Relaxed structures from a DFT study of a free-standing 1.1 nm thick (100) film of Mo (Im-3m); 7 atomic layers, with 10.1 N atoms/nm² adsorbed in an ordered layer on the top face

They can include metastable forms, forms that only their symmetry keeps from distorting, and reference structures, such as a clean host or a free molecule. Many lattices were held, and may come from another functional.

A film (7 Mo and 1 N atoms), relaxed in PBEsol:
8
Lattice="3.1541 0 0 0 3.1541 0 0 0 24.5" pbc="T T F"
Mo 2.975 3.147 7.812
Mo 1.393 1.573 9.156
Mo 2.966 0 10.789
Mo 1.388 1.58 12.3
Mo 2.964 0.008 13.895
Mo 1.388 1.586 15.337
Mo 2.97 0.023 17.093
N 1.394 0.062 18.058

A film (7 Mo and 1 N atoms), relaxed in PBEsol:
8
Lattice="3.1541 0 0 0 3.1541 0 0 0 24.5" pbc="T T F"
Mo 0.008 3.119 7.776
Mo 1.587 1.534 9.12
Mo 0.011 3.104 10.753
Mo 1.588 1.522 12.265
Mo 0.012 3.095 13.86
Mo 1.59 1.514 15.302
Mo 0.013 3.091 17.058
N 0.013 1.514 18.024

A film (7 Mo and 1 N atoms), relaxed in PBEsol:
8
Lattice="3.1541 0 0 0 3.1541 0 0 0 24.5" pbc="T T F"
Mo 3.103 3.135 7.777
Mo 1.526 1.558 9.128
Mo 3.103 3.135 10.745
Mo 1.526 1.558 12.269
Mo 3.103 3.135 13.846
Mo 1.526 1.558 15.349
Mo 3.103 3.135 17.133
N 1.526 1.558 17.356

A film (7 Mo and 1 N atoms), relaxed in r2SCAN:
8
Lattice="3.1541 0 0 0 3.1541 0 0 0 24.5" pbc="T T F"
Mo 3.103 3.135 7.696
Mo 1.526 1.558 9.078
Mo 3.103 3.135 10.714
Mo 1.526 1.558 12.26
Mo 3.103 3.135 13.861
Mo 1.526 1.558 15.395
Mo 3.103 3.135 17.177
N 1.526 1.558 17.423

A film (7 Mo and 1 N atoms, net moment 0.8 μB), relaxed in r2SCAN:
8
Lattice="3.1541 0 0 0 3.1541 0 0 0 24.5" pbc="T T F"
Mo 3.103 3.135 7.696
Mo 1.526 1.558 9.078
Mo 3.103 3.135 10.714
Mo 1.526 1.558 12.26
Mo 3.103 3.135 13.863
Mo 1.526 1.558 15.391
Mo 3.103 3.135 17.178
N 1.526 1.558 17.424
